Relaxed structures from a DFT study of As on N's site at the threading mixed (a+c) dislocation in GaN (P63mc)

They can include metastable forms and reference structures, such as a clean host or a free molecule. Learned potentials proposed many of the starting structures, and made any amorphous part.

The defect in the dipole's cell (AsGa336N335, charge -2), relaxed in r2SCAN:
672
Lattice="19.2073 -19.3712 2.4399 18.9034 19.3712 -3.2153 0 0 10.3674" pbc="T T T"
N 21.723 9.215 -1.75
N 16.996 11.991 -1.8
N 23.355 11.992 -1.759
N 20.197 11.982 -1.704
Ga 13.704 10.125 -1.591
N 18.816 14.77 -1.552
N 21.967 14.759 -1.579
Ga 28.046 7.451 -1.493
N 15.673 14.84 -1.544
Ga 26.457 10.163 -1.352
N 20.673 17.538 -1.349
N 17.519 17.585 -1.284
Ga 24.919 7.424 -1.188
Ga 16.908 10.106 -1.246
Ga 23.309 10.155 -1.152
Ga 15.402 12.939 -1.205
Ga 24.953 12.913 -1.156
Ga 26.627 4.717 -1.125
Ga 18.552 7.344 -1.126
Ga 21.762 7.386 -1.07
Ga 20.127 10.127 -1.113
Ga 18.61 12.895 -1.051
Ga 21.798 12.903 -1.04
Ga 20.346 4.611 -0.909
Ga 23.515 4.65 -0.941
Ga 20.424 15.673 -0.853
Ga 28.599 2.086 -0.804
Ga 17.285 15.703 -0.817
Ga 22.294 1.867 -0.655
Ga 25.445 1.926 -0.725
Ga 19.138 1.821 -0.626
Ga 19.142 18.464 -0.606
Ga 30.339 -0.522 -0.489
Ga 35.388 1.02 -0.512
Ga 32.217 1.275 -0.539
Ga 27.299 -0.763 -0.428
N 7.059 4.636 -0.3
N 32.574 4.788 -0.34
N 10.312 4.579 -0.159
Ga 29.246 -3.371 -0.089
Ga 12.854 0.557 -0.139
Ga 34.176 3.798 -0.06
N 8.839 7.384 -0.117
Ga 9.886 0.845 0.019
Ga 6.743 0.913 0.05
N 10.508 10.177 0.001
Ga 3.589 0.923 0.093
N 12.102 7.329 0.165
Ga 16.775 -3.795 0.308
Ga 5.441 3.695 0.267
Ga 8.64 3.667 0.309
N 13.634 4.442 0.312
N 29.561 4.802 0.283
Ga 7.198 6.463 0.42
N 27.985 7.473 0.447
N 13.744 10.139 0.387
Ga 11.898 3.591 0.503
Ga 31.37 -6.405 0.634
Ga 10.419 6.412 0.589
N 15.342 7.268 0.573
N 26.411 10.185 0.592
N 12.207 -4.767 0.737
Ga 31.192 4.08 0.743
N 16.932 10.123 0.722
Ga 15.388 -6.579 0.837
N 26.604 4.692 0.817
N 18.576 7.331 0.838
N 24.899 7.42 0.757
Ga 12.074 9.194 0.809
N 20.128 10.137 0.845
N 23.288 10.168 0.798
N 24.905 12.946 0.793
N 15.411 12.974 0.763
N 10.648 -7.435 0.899
N 17.168 4.495 0.945
Ga 29.609 6.607 0.902
N 21.768 7.378 0.884
N 18.596 12.923 0.911
N 21.767 12.931 0.914
N 20.383 4.583 1.05
N 23.532 4.628 1.009
Ga 13.662 6.282 0.966
Ga 13.841 -9.265 1.086
N 28.654 2.008 1.148
Ga 28.022 9.275 1.078
Ga 13.753 11.984 1.052
N 17.192 15.738 1.138
N 20.363 15.711 1.102
Ga 13.844 -4.021 1.187
N 25.487 1.884 1.232
Ga 15.291 9.144 1.185
N 7.56 -7.389 1.257
Ga 12.28 -6.574 1.347
N 9.234 -4.669 1.281
N 33.623 -1.543 1.251
N 19.173 1.774 1.332
N 22.329 1.836 1.302
Ga 26.507 6.532 1.324
N 19.078 18.503 1.346
N 30.335 -0.536 1.436
N 35.406 1.072 1.445
N 32.257 1.34 1.402
N 16.027 1.607 1.366
Ga 28.202 3.835 1.411
Ga 16.957 6.386 1.411
Ga 18.518 9.193 1.431
Ga 24.885 9.248 1.361
Ga 16.958 11.97 1.424
Ga 10.695 -9.236 1.516
N 6.181 -4.612 1.525
N 27.337 -0.826 1.517
Ga 23.375 6.48 1.528
Ga 21.724 9.223 1.481
Ga 20.176 11.972 1.523
Ga 23.354 11.989 1.476
Ga 33.409 -3.42 1.574
N 11.197 -1.986 1.562
N 21.06 -0.965 1.627
N 24.21 -0.918 1.562
Ga 15.663 3.482 1.633
Ga 20.194 6.448 1.56
Ga 15.528 14.799 1.639
N 8.065 -1.855 1.696
N 14.747 -1.386 1.695
N 17.893 -1.07 1.711
Ga 25.139 3.738 1.671
Ga 18.759 14.741 1.681
Ga 21.936 14.744 1.653
Ga 9.172 -6.503 1.797
N 26.139 -3.668 1.831
N 29.325 -3.527 1.83
N 4.918 -1.835 1.798
N 12.835 0.57 1.792
Ga 18.831 3.648 1.75
Ga 22.004 3.698 1.761
Ga 10.84 -3.822 1.858
N 22.976 -3.709 1.871
Ga 35.246 -0.787 1.943
Ga 27.143 1.044 1.945
N 34.146 3.876 1.872
Ga 17.481 17.546 1.944
Ga 20.638 17.517 1.879
N 19.842 -3.754 1.988
Ga 32.14 -0.577 2.007
N 3.607 0.942 2.047
N 6.76 0.935 2.003
N 9.893 0.876 1.969
Ga 23.958 0.953 2.003
Ga 30.362 1.459 2.038
N 23.065 -14.724 2.132
N 21.6 -6.491 2.145
N 24.785 -6.466 2.081
Ga 17.675 0.817 2.108
Ga 20.8 0.91 2.057
N 19.909 -14.711 2.226
N 24.812 -11.974 2.222
N 23.251 -9.231 2.218
N 26.464 -9.211 2.245
N 28.031 -6.427 2.168
N 16.752 -3.886 2.244
Ga 7.784 -3.709 2.154
Ga 29.015 -1.671 2.216
Ga 33.866 2.026 2.208
N 5.456 3.712 2.223
N 21.622 -11.979 2.266
N 20.08 -9.248 2.346
Ga 4.664 -3.692 2.297
Ga 22.687 -1.839 2.324
Ga 25.845 -1.789 2.267
Ga 14.656 0.575 2.252
N 8.664 3.692 2.269
N 16.791 -14.649 2.432
N 18.471 -11.966 2.449
N 18.458 -6.541 2.358
Ga 19.537 -1.888 2.414
Ga 12.866 -1.381 2.398
Ga 9.709 -1 2.386
N 7.204 6.467 2.379
Ga 27.826 -4.513 2.547
Ga 16.379 -2.037 2.526
Ga 3.382 -0.92 2.544
Ga 6.539 -0.93 2.472
N 11.928 3.59 2.458
Ga 19.641 -18.437 2.607
N 16.929 -9.257 2.625
N 31.385 -6.374 2.614
Ga 21.453 -4.626 2.641
Ga 24.6 -4.59 2.563
N 31.07 3.768 2.559
N 10.449 6.424 2.556
Ga 11.561 1.708 2.688
Ga 5.224 1.849 2.731
Ga 8.39 1.818 2.717
Ga 21.483 -15.677 2.757
Ga 23.217 -12.906 2.845
N 15.334 -11.933 2.776
Ga 23.215 -7.376 2.786
Ga 26.416 -7.336 2.794
N 15.331 -6.563 2.774
Ga 18.366 -4.685 2.841
Ga 2.069 1.854 2.787
N 29.546 6.543 2.839
N 12.106 9.186 2.783
Ga 18.353 -15.655 2.894
Ga 21.686 -10.152 2.919
Ga 24.86 -10.13 2.863
Ga 20.072 -7.41 2.928
Ga 7.086 4.604 2.926
Ga 32.673 4.692 2.909
N 13.738 6.309 2.942
Ga 20.062 -12.91 2.959
Ga 28.067 -10.128 2.961
N 13.783 -9.239 3.026
Ga 29.652 -7.307 3.003
N 13.72 -3.782 3.013
N 27.973 9.245 3.018
N 13.728 12.035 3.011
Ga 18.545 -10.159 3.122
Ga 10.345 4.529 3.059
Ga 8.825 7.346 3.104
Ga 16.939 -12.877 3.208
N 12.204 -11.892 3.221
Ga 16.958 -7.439 3.234
N 15.321 9.167 3.158
Ga 10.428 10.102 3.233
N 12.211 -6.526 3.286
Ga 15.306 -4.723 3.329
N 26.454 6.488 3.268
N 24.858 9.232 3.307
Ga 31.529 -4.605 3.428
N 28.107 3.739 3.351
N 16.99 6.374 3.378
Ga 12.078 7.287 3.379
N 18.531 9.202 3.393
N 21.719 9.218 3.434
N 16.959 12.014 3.392
N 23.349 11.994 3.425
Ga 15.409 -10.139 3.463
N 10.637 -9.205 3.457
N 33.188 -3.549 3.492
Ga 29.7 4.749 3.529
N 20.188 6.43 3.517
N 23.344 6.451 3.478
N 20.183 11.988 3.481
Ga 13.83 -12.796 3.623
N 15.568 3.505 3.562
N 25.077 3.685 3.617
Ga 13.75 4.423 3.581
Ga 13.679 10.139 3.607
N 18.776 14.775 3.637
N 21.952 14.761 3.606
N 15.52 14.907 3.622
Ga 13.836 -7.442 3.681
N 9.108 -6.463 3.74
N 18.788 3.617 3.707
N 21.958 3.657 3.714
Ga 28.044 7.451 3.691
N 10.737 -3.738 3.792
Ga 15.296 7.28 3.786
Ga 26.455 10.163 3.832
N 20.664 17.539 3.834
Ga 12.265 -10.104 3.888
N 35.145 -0.811 3.886
N 32.123 -0.614 3.944
N 27.081 0.986 3.903
Ga 16.893 10.121 3.938
N 17.508 17.585 3.896
Ga 12.353 -4.724 3.984
N 20.749 0.86 4.01
N 23.899 0.903 3.958
N 30.3 1.316 3.975
Ga 24.918 7.423 3.995
Ga 23.306 10.156 4.031
Ga 24.949 12.914 4.028
Ga 15.349 12.988 3.966
Ga 10.712 -7.414 4.144
N 7.71 -3.66 4.099
N 17.621 0.782 4.056
Ga 26.626 4.714 4.059
Ga 18.547 7.349 4.058
Ga 21.761 7.387 4.114
Ga 20.12 10.131 4.071
Ga 18.59 12.9 4.138
Ga 21.79 12.905 4.144
N 4.601 -3.65 4.247
N 25.781 -1.841 4.224
N 28.935 -1.746 4.175
N 14.622 0.549 4.184
N 33.852 2.084 4.155
Ga 17.099 4.549 4.16
Ga 23.515 4.648 4.243
N 22.628 -1.891 4.278
N 12.815 -1.314 4.332
N 9.644 -0.951 4.344
Ga 20.344 4.612 4.275
Ga 17.213 15.708 4.337
Ga 20.403 15.675 4.328
N 19.482 -1.943 4.368
N 6.473 -0.884 4.427
Ga 28.601 2.073 4.382
Ga 7.585 -7.387 4.499
Ga 9.264 -4.69 4.527
N 24.521 -4.639 4.518
N 27.663 -4.601 4.506
N 16.375 -2.117 4.475
Ga 33.504 -1.756 4.475
N 3.32 -0.878 4.496
Ga 22.293 1.867 4.529
Ga 25.449 1.917 4.457
N 19.657 -18.411 4.562
N 21.382 -4.674 4.591
Ga 32.212 1.238 4.645
Ga 15.987 1.727 4.586
N 11.492 1.784 4.646
Ga 19.136 1.822 4.557
Ga 19.132 18.462 4.578
N 21.493 -15.659 4.71
N 23.173 -7.402 4.739
Ga 27.306 -0.802 4.743
Ga 30.317 -0.561 4.693
Ga 35.361 0.988 4.669
N 2.012 1.892 4.739
N 5.173 1.889 4.684
N 8.341 1.864 4.672
N 18.353 -15.624 4.842
N 23.215 -12.898 4.799
N 24.845 -10.139 4.819
N 26.38 -7.376 4.755
N 18.279 -4.748 4.784
Ga 6.172 -4.625 4.762
Ga 11.15 -2.065 4.797
Ga 24.18 -0.884 4.791
N 32.578 4.789 4.843
N 20.047 -12.898 4.907
N 21.659 -10.157 4.869
N 28.053 -10.169 4.925
N 20.015 -7.437 4.874
Ga 8.037 -1.882 4.924
Ga 14.722 -1.282 4.935
Ga 17.867 -0.993 4.934
Ga 21.031 -0.923 4.854
N 7.058 4.636 4.885
N 29.584 -7.449 4.952
Ga 4.89 -1.853 5.028
Ga 12.853 0.558 5.045
N 10.312 4.581 5.026
N 16.905 -12.858 5.149
N 18.502 -10.164 5.066
N 30.706 -4.726 5.072
Ga 22.936 -3.677 5.103
Ga 26.07 -3.641 5.059
Ga 29.15 -3.543 5.051
Ga 34.172 3.784 5.12
N 8.836 7.384 5.071
N 16.882 -7.474 5.176
Ga 19.822 -3.709 5.223
Ga 9.885 0.846 5.203
Ga 6.742 0.913 5.234
N 10.485 10.186 5.205
Ga 18.134 -17.477 5.332
Ga 24.756 -6.442 5.306
N 15.183 -4.815 5.267
Ga 3.585 0.922 5.278
N 12.101 7.341 5.35
Ga 23.105 -14.751 5.364
Ga 24.825 -11.986 5.449
N 15.349 -10.16 5.403
Ga 23.255 -9.221 5.449
Ga 21.593 -6.464 5.377
Ga 27.962 -6.408 5.375
Ga 19.962 -14.744 5.463
Ga 21.654 -11.989 5.501
Ga 26.444 -9.213 5.466
Ga 16.77 -3.795 5.492
Ga 5.439 3.695 5.452
Ga 8.64 3.668 5.493
N 13.632 4.449 5.496
N 29.559 4.804 5.466
N 13.761 -12.839 5.562
Ga 20.105 -9.238 5.584
N 13.757 -7.481 5.62
Ga 18.475 -6.509 5.599
Ga 7.197 6.463 5.607
N 27.984 7.474 5.63
N 13.72 10.206 5.576
Ga 16.863 -14.698 5.675
Ga 18.522 -11.982 5.689
Ga 31.147 -6.582 5.723
Ga 11.898 3.595 5.688
N 12.201 -10.136 5.826
Ga 10.42 6.417 5.773
N 15.333 7.288 5.756
N 26.411 10.184 5.776
Ga 16.975 -9.263 5.867
N 12.204 -4.767 5.921
Ga 31.193 4.086 5.921
N 24.898 7.42 5.941
N 16.925 10.134 5.902
N 15.394 13.02 5.94
Ga 15.398 -11.967 6.019
Ga 15.386 -6.579 6.021
N 26.602 4.693 6
N 18.572 7.336 6.02
Ga 12.07 9.215 5.99
N 20.124 10.139 6.027
N 23.286 10.168 5.981
N 24.904 12.946 5.976
N 10.645 -7.435 6.083
N 17.164 4.502 6.128
Ga 29.609 6.609 6.086
N 21.767 7.379 6.067
N 18.589 12.927 6.097
N 21.765 12.93 6.098
N 20.381 4.585 6.233
N 23.53 4.629 6.192
Ga 13.659 6.291 6.151
Ga 13.665 12.11 6.204
Ga 13.84 -9.265 6.27
N 28.656 2.011 6.333
Ga 28.022 9.276 6.262
N 20.376 15.715 6.282
N 17.227 15.758 6.298
N 7.557 -7.389 6.441
Ga 13.842 -4.021 6.371
N 33.574 -1.647 6.442
N 25.483 1.888 6.413
Ga 15.274 9.175 6.364
Ga 12.272 -11.929 6.465
Ga 12.278 -6.574 6.531
N 9.231 -4.669 6.465
N 16.026 1.609 6.549
N 19.171 1.776 6.516
N 22.327 1.837 6.485
Ga 26.506 6.534 6.507
Ga 24.885 9.249 6.544
N 19.095 18.51 6.531
N 30.326 -0.538 6.618
N 35.391 1.058 6.621
N 32.259 1.33 6.581
Ga 28.202 3.839 6.593
Ga 16.952 6.395 6.593
Ga 18.513 9.198 6.613
Ga 16.937 11.978 6.598
Ga 10.694 -9.236 6.7
N 6.175 -4.611 6.709
N 11.196 -1.986 6.746
N 24.204 -0.915 6.745
N 27.32 -0.818 6.688
Ga 20.191 6.45 6.743
Ga 23.373 6.481 6.711
Ga 21.722 9.224 6.664
Ga 20.172 11.973 6.706
Ga 23.353 11.989 6.659
N 21.057 -0.964 6.81
Ga 15.664 3.485 6.818
Ga 21.943 14.744 6.835
N 8.062 -1.854 6.879
N 14.746 -1.385 6.879
N 17.892 -1.069 6.894
Ga 18.829 3.651 6.934
Ga 22.003 3.7 6.944
Ga 25.137 3.741 6.854
Ga 18.778 14.748 6.855
Ga 15.631 14.8 6.869
Ga 9.17 -6.503 6.981
Ga 31.001 -4.289 7.029
Ga 10.837 -3.821 7.042
N 26.12 -3.662 7.022
N 29.205 -3.482 7.006
Ga 33.21 -3.471 7.021
N 4.914 -1.834 6.981
N 12.834 0.571 6.976
N 22.967 -3.708 7.057
Ga 35.214 -0.812 7.09
Ga 27.136 1.053 7.122
N 34.147 3.871 7.054
Ga 20.649 17.518 7.063
Ga 17.5 17.559 7.123
N 19.839 -3.754 7.172
Ga 32.135 -0.585 7.182
N 3.605 0.943 7.231
N 6.759 0.937 7.187
N 9.892 0.877 7.153
Ga 20.799 0.911 7.241
Ga 23.956 0.956 7.186
Ga 30.37 1.473 7.222
N 18.069 -17.447 7.282
N 23.062 -14.725 7.317
N 21.595 -6.492 7.329
N 24.774 -6.465 7.265
N 28.001 -6.407 7.344
Ga 7.78 -3.709 7.338
Ga 17.674 0.818 7.292
N 19.904 -14.716 7.411
N 24.81 -11.975 7.407
N 23.247 -9.232 7.403
N 26.458 -9.21 7.428
N 16.75 -3.886 7.428
Ga 28.977 -1.616 7.4
Ga 14.656 0.576 7.436
Ga 33.865 2.021 7.393
N 5.458 3.717 7.408
N 21.62 -11.981 7.451
N 20.078 -9.25 7.53
N 18.456 -6.541 7.542
Ga 4.656 -3.691 7.48
Ga 22.683 -1.837 7.509
Ga 25.835 -1.783 7.454
N 8.665 3.696 7.453
N 16.787 -14.656 7.616
N 18.469 -11.969 7.633
Ga 19.535 -1.887 7.599
Ga 12.865 -1.38 7.581
Ga 9.708 -0.999 7.569
N 11.927 3.593 7.642
N 7.216 6.483 7.565
N 31.233 -6.316 7.66
Ga 24.589 -4.59 7.748
Ga 16.378 -2.037 7.71
Ga 3.377 -0.92 7.726
Ga 6.536 -0.929 7.656
N 31.071 3.769 7.735
N 10.453 6.432 7.739
Ga 19.632 -18.443 7.792
N 16.929 -9.257 7.809
Ga 21.448 -4.627 7.826
Ga 27.774 -4.515 7.766
Ga 21.48 -15.68 7.942
Ga 11.56 1.71 7.871
Ga 8.389 1.821 7.9
Ga 5.224 1.852 7.914
Ga 23.216 -12.908 8.03
N 15.335 -11.933 7.96
Ga 24.857 -10.13 8.047
Ga 23.211 -7.377 7.97
Ga 26.409 -7.335 7.975
N 15.33 -6.564 7.958
Ga 18.364 -4.685 8.025
Ga 2.066 1.854 7.97
N 29.549 6.544 8.023
N 12.124 9.195 7.962
Ga 18.346 -15.666 8.078
Ga 20.06 -12.914 8.143
Ga 21.684 -10.154 8.104
Ga 20.07 -7.412 8.112
Ga 7.091 4.613 8.109
Ga 32.676 4.69 8.091
N 13.739 6.31 8.127
Ga 28.061 -10.125 8.155
N 13.783 -9.239 8.209
Ga 29.651 -7.27 8.199
N 13.72 -3.783 8.198
Ga 10.345 4.534 8.243
N 27.975 9.245 8.202
N 13.806 12.005 8.204
Ga 18.544 -10.161 8.306
Ga 8.842 7.374 8.288
N 15.34 9.153 8.336
Ga 16.937 -12.882 8.392
N 12.205 -11.892 8.405
Ga 16.957 -7.439 8.418
Ga 10.485 10.176 8.406
N 12.211 -6.527 8.47
Ga 15.306 -4.723 8.513
N 28.108 3.748 8.531
N 26.455 6.49 8.451
N 24.861 9.232 8.491
Ga 15.409 -10.14 8.647
N 10.637 -9.205 8.64
N 16.996 6.369 8.56
Ga 12.08 7.295 8.561
N 18.543 9.193 8.575
N 15.569 3.504 8.747
Ga 29.704 4.75 8.713
N 20.191 6.426 8.7
N 23.346 6.451 8.661
Ga 13.832 -12.797 8.807
N 25.076 3.691 8.8
Ga 13.75 4.422 8.763
Ga 13.836 -7.442 8.865
N 9.108 -6.463 8.924
N 18.79 3.615 8.89
N 21.959 3.656 8.897
N 10.738 -3.739 8.976
N 33.323 -3.435 9.035
N 35.205 -0.752 9.04
Ga 15.303 7.273 8.966
Ga 12.265 -10.104 9.071
N 32.144 -0.564 9.116
N 23.9 0.904 9.142
N 27.075 1.007 9.081
Ga 12.353 -4.725 9.168
N 17.623 0.781 9.24
N 20.75 0.859 9.194
N 30.307 1.351 9.161
Ga 10.712 -7.414 9.328
N 7.712 -3.66 9.282
N 28.924 -1.65 9.347
N 33.866 2.1 9.343
Ga 17.102 4.546 9.344
N 4.606 -3.65 9.43
N 25.795 -1.831 9.41
N 14.623 0.549 9.368
N 22.636 -1.891 9.462
N 12.816 -1.315 9.515
N 9.646 -0.952 9.527
N 19.486 -1.944 9.552
N 6.476 -0.884 9.61
N 19.653 -18.413 9.746
Ga 7.585 -7.387 9.682
Ga 9.265 -4.69 9.71
N 24.568 -4.628 9.704
N 27.806 -4.544 9.724
N 16.377 -2.117 9.659
Ga 33.593 -1.599 9.683
N 3.327 -0.877 9.679
N 21.399 -4.672 9.776
Ga 15.988 1.726 9.77
N 11.492 1.783 9.829
N 21.493 -15.658 9.893
N 23.192 -7.394 9.924
N 26.429 -7.344 9.941
Ga 6.175 -4.625 9.945
N 2.019 1.896 9.922
N 5.176 1.89 9.867
N 8.342 1.864 9.855
N 18.35 -15.63 10.024
N 23.221 -12.892 9.983
N 24.862 -10.125 10.005
N 18.287 -4.747 9.968
Ga 11.151 -2.066 9.98
Ga 21.035 -0.925 10.039
Ga 24.185 -0.883 9.977
N 20.049 -12.898 10.091
N 21.666 -10.154 10.053
N 28.09 -10.12 10.118
N 20.023 -7.435 10.058
Ga 8.039 -1.883 10.107
Ga 14.724 -1.283 10.118
Ga 17.869 -0.994 10.118
N 29.732 -7.293 10.188
As 31.762 -4.01 10.203
Ga 26.123 -3.626 10.249
Ga 4.894 -1.854 10.211
N 16.906 -12.86 10.332
N 18.505 -10.164 10.25
Ga 22.96 -3.677 10.287
N 16.886 -7.474 10.36
Ga 19.831 -3.709 10.406
Ga 18.125 -17.485 10.51
Ga 23.106 -14.748 10.547
Ga 24.781 -6.435 10.491
N 15.187 -4.814 10.45
Ga 19.961 -14.746 10.646
Ga 24.831 -11.976 10.633
N 15.351 -10.16 10.587
Ga 23.263 -9.216 10.633
Ga 21.604 -6.463 10.561
Ga 28.025 -6.375 10.576
N 13.763 -12.84 10.746
Ga 21.657 -11.987 10.684
Ga 26.463 -9.191 10.653
Ga 20.109 -9.237 10.767
N 13.759 -7.481 10.804
Ga 18.48 -6.508 10.783
Ga 16.862 -14.7 10.857
Ga 18.523 -11.982 10.872
N 12.202 -10.135 11.01
Ga 16.977 -9.263 11.051
Ga 15.4 -11.968 11.202
Ga 12.274 -11.929 11.648
N 18.086 -17.43 12.462
